Relaxed structures from a DFT study of SiCl2F adsorbed on Si-terminated tetragonal MoSi2(112)

They can include metastable forms and reference structures, such as a clean host or a free molecule. Learned potentials proposed many of the starting structures, and made any amorphous part.

A slab (Cl2FMo24Si61), relaxed in rev-vdW-DF2 with the first 48 atoms held:
88
Lattice="12.8556 0 0 -3.222 9.6417 0 0 0 25" pbc="T T F"
Si 3.178 3.18 6
Si 9.606 3.18 6
Si -0.039 6.394 6
Si 6.389 6.394 6
Si 3.172 9.608 6
Si 9.6 9.608 6
Si 5.609 2.397 6.673
Si 12.036 2.397 6.673
Si 2.392 5.611 6.673
Si 8.82 5.611 6.673
Si -0.825 8.825 6.673
Si 5.603 8.825 6.673
Mo 1.581 1.583 7.321
Mo 8.009 1.583 7.321
Mo 4.793 4.797 7.321
Mo 11.22 4.797 7.321
Mo 1.576 8.011 7.321
Mo 8.004 8.011 7.321
Si 3.982 0.769 7.968
Si 10.41 0.769 7.968
Si 0.765 3.983 7.968
Si 7.193 3.983 7.968
Si 3.977 7.197 7.968
Si 10.404 7.197 7.968
Si 3.196 3.199 8.641
Si 9.624 3.199 8.641
Si -0.02 6.413 8.641
Si 6.407 6.413 8.641
Si 3.191 9.627 8.641
Si 9.619 9.627 8.641
Mo 5.597 2.385 9.289
Mo 12.024 2.385 9.289
Mo 2.38 5.599 9.289
Mo 8.808 5.599 9.289
Mo -0.836 8.813 9.289
Mo 5.591 8.813 9.289
Si 1.57 1.571 9.937
Si 7.997 1.571 9.937
Si 4.781 4.785 9.937
Si 11.209 4.785 9.937
Si 1.564 7.999 9.937
Si 7.992 7.999 9.937
Si 4 0.787 10.609
Si 10.428 0.787 10.609
Si 0.784 4.001 10.609
Si 7.212 4.001 10.609
Si 3.995 7.215 10.609
Si 10.423 7.215 10.609
Mo 3.198 3.187 11.257
Mo 9.618 3.191 11.268
Mo -0.031 6.409 11.26
Mo 6.402 6.404 11.263
Mo 3.182 9.617 11.264
Mo 9.613 9.618 11.263
Si 5.605 2.404 11.847
Si 2.396 5.617 11.843
Si 8.82 5.617 11.846
Si -0.829 8.833 11.846
Si 5.598 8.832 11.846
Si 12.042 2.399 11.854
Si 1.581 1.584 12.748
Si 8.019 1.57 12.731
Si 4.802 4.783 12.73
Si 11.24 4.78 12.733
Si 1.583 7.994 12.725
Si 8.015 7.996 12.724
Mo 0.805 4.014 13.14
Mo 4.018 0.804 13.168
Mo 10.445 0.801 13.16
Mo 7.237 4.019 13.169
Mo -2.41 7.237 13.176
Mo 4.017 7.233 13.174
Si 3.209 3.144 13.864
Si 9.664 3.132 13.869
Si 0.001 6.343 13.865
Si 6.429 6.356 13.862
Si 3.21 9.571 13.864
Si 9.615 9.59 13.855
Si 5.822 2.296 14.316
Si 2.565 5.513 14.305
Si 9.041 5.506 14.314
Si -0.608 8.717 14.314
Si 5.841 8.721 14.312
Si -0.604 2.289 14.43
Si -0.465 2.237 16.765
Cl 1.525 2.27 17.326
F -1.154 3.518 17.446
Cl 11.52 0.572 17.614

A slab (Cl2FMo24Si61), relaxed in rev-vdW-DF2 with the first 48 atoms held:
88
Lattice="12.8556 0 0 -3.222 9.6417 0 0 0 25" pbc="T T F"
Si 3.178 3.18 6
Si 9.606 3.18 6
Si -0.039 6.394 6
Si 6.389 6.394 6
Si 3.172 9.608 6
Si 9.6 9.608 6
Si 5.609 2.397 6.673
Si 12.036 2.397 6.673
Si 2.392 5.611 6.673
Si 8.82 5.611 6.673
Si -0.825 8.825 6.673
Si 5.603 8.825 6.673
Mo 1.581 1.583 7.321
Mo 8.009 1.583 7.321
Mo 4.793 4.797 7.321
Mo 11.22 4.797 7.321
Mo 1.576 8.011 7.321
Mo 8.004 8.011 7.321
Si 3.982 0.769 7.968
Si 10.41 0.769 7.968
Si 0.765 3.983 7.968
Si 7.193 3.983 7.968
Si 3.977 7.197 7.968
Si 10.404 7.197 7.968
Si 3.196 3.199 8.641
Si 9.624 3.199 8.641
Si -0.02 6.413 8.641
Si 6.407 6.413 8.641
Si 3.191 9.627 8.641
Si 9.619 9.627 8.641
Mo 5.597 2.385 9.289
Mo 12.024 2.385 9.289
Mo 2.38 5.599 9.289
Mo 8.808 5.599 9.289
Mo -0.836 8.813 9.289
Mo 5.591 8.813 9.289
Si 1.57 1.571 9.937
Si 7.997 1.571 9.937
Si 4.781 4.785 9.937
Si 11.209 4.785 9.937
Si 1.564 7.999 9.937
Si 7.992 7.999 9.937
Si 4 0.787 10.609
Si 10.428 0.787 10.609
Si 0.784 4.001 10.609
Si 7.212 4.001 10.609
Si 3.995 7.215 10.609
Si 10.423 7.215 10.609
Mo 3.198 3.187 11.257
Mo 9.617 3.189 11.265
Mo -0.031 6.409 11.261
Mo 6.402 6.404 11.262
Mo 3.182 9.617 11.264
Mo 9.613 9.619 11.265
Si 5.604 2.405 11.847
Si 2.397 5.616 11.843
Si 8.821 5.617 11.846
Si -0.829 8.833 11.846
Si 5.599 8.831 11.847
Si 12.04 2.4 11.852
Si 1.583 1.584 12.748
Si 8.018 1.57 12.73
Si 4.801 4.783 12.732
Si 11.239 4.778 12.74
Si 1.583 7.994 12.723
Si 8.015 7.996 12.727
Mo 0.807 4.013 13.137
Mo 4.018 0.804 13.169
Mo 10.444 0.801 13.162
Mo 7.238 4.019 13.169
Mo -2.41 7.237 13.176
Mo 4.016 7.233 13.174
Si 3.21 3.147 13.863
Si 9.664 3.136 13.863
Si 0.001 6.341 13.868
Si 6.428 6.358 13.861
Si 3.209 9.571 13.863
Si 9.618 9.591 13.857
Si 5.824 2.295 14.316
Si 2.555 5.519 14.306
Si 9.038 5.509 14.314
Si -0.607 8.716 14.314
Si 5.832 8.725 14.314
Si -0.61 2.292 14.421
Si -0.548 2.465 16.75
Cl 1.4 2.256 17.408
Cl -1.254 4.31 17.357
F 11.443 1.365 17.535

A slab (Cl2FMo24Si61), relaxed in rev-vdW-DF2 with the first 48 atoms held:
88
Lattice="12.8556 0 0 -3.222 9.6417 0 0 0 25" pbc="T T F"
Si 3.178 3.18 6
Si 9.606 3.18 6
Si -0.039 6.394 6
Si 6.389 6.394 6
Si 3.172 9.608 6
Si 9.6 9.608 6
Si 5.609 2.397 6.673
Si 12.036 2.397 6.673
Si 2.392 5.611 6.673
Si 8.82 5.611 6.673
Si -0.825 8.825 6.673
Si 5.603 8.825 6.673
Mo 1.581 1.583 7.321
Mo 8.009 1.583 7.321
Mo 4.793 4.797 7.321
Mo 11.22 4.797 7.321
Mo 1.576 8.011 7.321
Mo 8.004 8.011 7.321
Si 3.982 0.769 7.968
Si 10.41 0.769 7.968
Si 0.765 3.983 7.968
Si 7.193 3.983 7.968
Si 3.977 7.197 7.968
Si 10.404 7.197 7.968
Si 3.196 3.199 8.641
Si 9.624 3.199 8.641
Si -0.02 6.413 8.641
Si 6.407 6.413 8.641
Si 3.191 9.627 8.641
Si 9.619 9.627 8.641
Mo 5.597 2.385 9.289
Mo 12.024 2.385 9.289
Mo 2.38 5.599 9.289
Mo 8.808 5.599 9.289
Mo -0.836 8.813 9.289
Mo 5.591 8.813 9.289
Si 1.57 1.571 9.937
Si 7.997 1.571 9.937
Si 4.781 4.785 9.937
Si 11.209 4.785 9.937
Si 1.564 7.999 9.937
Si 7.992 7.999 9.937
Si 4 0.787 10.609
Si 10.428 0.787 10.609
Si 0.784 4.001 10.609
Si 7.212 4.001 10.609
Si 3.995 7.215 10.609
Si 10.423 7.215 10.609
Mo 3.196 3.167 11.27
Mo 9.612 3.183 11.261
Mo -0.026 6.412 11.268
Mo 6.399 6.399 11.269
Mo 3.168 9.621 11.303
Mo 9.61 9.615 11.265
Si 5.593 2.43 11.844
Si 8.821 5.62 11.845
Si -0.849 8.845 11.821
Si 12.037 2.399 11.853
Si 2.408 5.599 11.865
Si 5.602 8.818 11.863
Si 8.078 1.568 12.643
Si 1.572 1.557 12.748
Si 4.823 4.787 12.744
Si 11.22 4.763 12.713
Si 1.594 7.977 12.69
Si 8.018 7.99 12.723
Mo 10.455 0.809 13.174
Mo 0.81 4.014 13.158
Mo 7.264 4.034 13.167
Mo -2.413 7.229 13.167
Mo 4.02 7.226 13.178
Mo 4.009 0.822 13.293
Si 3.215 3.222 13.814
Si -0.001 6.286 13.843
Si 9.666 3.142 13.868
Si 6.438 6.341 13.877
Si 3.196 9.485 13.908
Si 9.643 9.561 13.875
Si 6.146 2.157 14.267
Si -0.572 2.281 14.346
Si 9.082 5.496 14.319
Si -0.514 8.537 14.29
Si 5.91 8.672 14.342
Si 2.59 5.533 14.387
Si 3.621 1.079 15.702
F 2.376 1.855 16.384
Cl -0.249 8.691 16.616
Cl 5.169 1.59 17.046

A slab (Cl2FMo24Si61), relaxed in rev-vdW-DF2 with the first 48 atoms held:
88
Lattice="12.8556 0 0 -3.222 9.6417 0 0 0 25" pbc="T T F"
Si 3.178 3.18 6
Si 9.606 3.18 6
Si -0.039 6.394 6
Si 6.389 6.394 6
Si 3.172 9.608 6
Si 9.6 9.608 6
Si 5.609 2.397 6.673
Si 12.036 2.397 6.673
Si 2.392 5.611 6.673
Si 8.82 5.611 6.673
Si -0.825 8.825 6.673
Si 5.603 8.825 6.673
Mo 1.581 1.583 7.321
Mo 8.009 1.583 7.321
Mo 4.793 4.797 7.321
Mo 11.22 4.797 7.321
Mo 1.576 8.011 7.321
Mo 8.004 8.011 7.321
Si 3.982 0.769 7.968
Si 10.41 0.769 7.968
Si 0.765 3.983 7.968
Si 7.193 3.983 7.968
Si 3.977 7.197 7.968
Si 10.404 7.197 7.968
Si 3.196 3.199 8.641
Si 9.624 3.199 8.641
Si -0.02 6.413 8.641
Si 6.407 6.413 8.641
Si 3.191 9.627 8.641
Si 9.619 9.627 8.641
Mo 5.597 2.385 9.289
Mo 12.024 2.385 9.289
Mo 2.38 5.599 9.289
Mo 8.808 5.599 9.289
Mo -0.836 8.813 9.289
Mo 5.591 8.813 9.289
Si 1.57 1.571 9.937
Si 7.997 1.571 9.937
Si 4.781 4.785 9.937
Si 11.209 4.785 9.937
Si 1.564 7.999 9.937
Si 7.992 7.999 9.937
Si 4 0.787 10.609
Si 10.428 0.787 10.609
Si 0.784 4.001 10.609
Si 7.212 4.001 10.609
Si 3.995 7.215 10.609
Si 10.423 7.215 10.609
Mo 3.187 3.189 11.264
Mo 9.618 3.191 11.262
Mo -0.019 6.401 11.257
Mo 6.401 6.404 11.268
Mo 3.185 9.618 11.263
Mo 9.608 9.623 11.261
Si 5.603 2.404 11.846
Si 12.032 2.405 11.846
Si 2.388 5.618 11.847
Si -0.82 8.831 11.843
Si 5.603 8.831 11.846
Si 8.825 5.613 11.854
Si 1.589 1.567 12.725
Si 8.021 1.568 12.724
Si 4.802 4.784 12.732
Si 11.22 4.798 12.748
Si 1.586 7.996 12.73
Si 8.023 7.994 12.733
Mo -2.411 7.228 13.14
Mo 4.022 0.805 13.174
Mo 10.451 0.809 13.175
Mo 0.801 4.018 13.168
Mo 7.229 4.015 13.16
Mo 4.02 7.233 13.169
Si 3.215 3.143 13.864
Si 9.62 3.161 13.854
Si 6.448 6.346 13.869
Si -0.008 6.358 13.864
Si 3.212 9.569 13.862
Si 9.641 9.557 13.865
Si -0.603 2.289 14.314
Si 5.847 2.293 14.312
Si 2.605 5.51 14.316
Si -0.652 8.727 14.304
Si 5.826 8.719 14.313
Si 9.037 5.501 14.43
Si 9.187 5.425 16.764
Cl -1.681 5.535 17.323
F 8.444 6.662 17.468
Cl 8.395 3.707 17.587

A slab (Cl2FMo24Si61), relaxed in rev-vdW-DF2 with the first 48 atoms held:
88
Lattice="12.8556 0 0 -3.222 9.6417 0 0 0 25" pbc="T T F"
Si 3.178 3.18 6
Si 9.606 3.18 6
Si -0.039 6.394 6
Si 6.389 6.394 6
Si 3.172 9.608 6
Si 9.6 9.608 6
Si 5.609 2.397 6.673
Si 12.036 2.397 6.673
Si 2.392 5.611 6.673
Si 8.82 5.611 6.673
Si -0.825 8.825 6.673
Si 5.603 8.825 6.673
Mo 1.581 1.583 7.321
Mo 8.009 1.583 7.321
Mo 4.793 4.797 7.321
Mo 11.22 4.797 7.321
Mo 1.576 8.011 7.321
Mo 8.004 8.011 7.321
Si 3.982 0.769 7.968
Si 10.41 0.769 7.968
Si 0.765 3.983 7.968
Si 7.193 3.983 7.968
Si 3.977 7.197 7.968
Si 10.404 7.197 7.968
Si 3.196 3.199 8.641
Si 9.624 3.199 8.641
Si -0.02 6.413 8.641
Si 6.407 6.413 8.641
Si 3.191 9.627 8.641
Si 9.619 9.627 8.641
Mo 5.597 2.385 9.289
Mo 12.024 2.385 9.289
Mo 2.38 5.599 9.289
Mo 8.808 5.599 9.289
Mo -0.836 8.813 9.289
Mo 5.591 8.813 9.289
Si 1.57 1.571 9.937
Si 7.997 1.571 9.937
Si 4.781 4.785 9.937
Si 11.209 4.785 9.937
Si 1.564 7.999 9.937
Si 7.992 7.999 9.937
Si 4 0.787 10.609
Si 10.428 0.787 10.609
Si 0.784 4.001 10.609
Si 7.212 4.001 10.609
Si 3.995 7.215 10.609
Si 10.423 7.215 10.609
Mo 3.185 3.195 11.261
Mo 9.618 3.19 11.263
Mo -0.026 6.404 11.262
Mo 6.398 6.403 11.264
Mo 3.193 9.615 11.257
Mo 9.613 9.618 11.267
Si 5.613 2.403 11.843
Si 12.037 2.403 11.846
Si 2.388 5.619 11.846
Si 8.814 5.618 11.846
Si 5.599 8.832 11.847
Si -0.819 8.826 11.853
Si 1.601 1.566 12.733
Si 8.018 1.568 12.73
Si 4.8 4.78 12.725
Si 11.232 4.782 12.724
Si 1.575 8.011 12.749
Si 8.014 7.998 12.732
Mo 4.022 0.8 13.14
Mo 10.454 0.805 13.169
Mo 0.806 4.023 13.175
Mo 7.233 4.019 13.174
Mo -2.416 7.228 13.159
Mo 4.012 7.231 13.168
Si 3.218 3.128 13.866
Si 9.645 3.141 13.862
Si -0.024 6.375 13.854
Si 6.427 6.357 13.864
Si 3.203 9.572 13.864
Si 9.659 9.56 13.869
Si -0.597 2.291 14.313
Si 5.781 2.299 14.305
Si 2.61 5.502 14.314
Si 9.058 5.507 14.312
Si 5.816 8.724 14.316
Si -0.609 8.715 14.429
Si -0.46 8.653 16.762
Cl 1.533 8.677 17.317
F 2.079 0.292 17.45
Cl -1.328 6.986 17.611
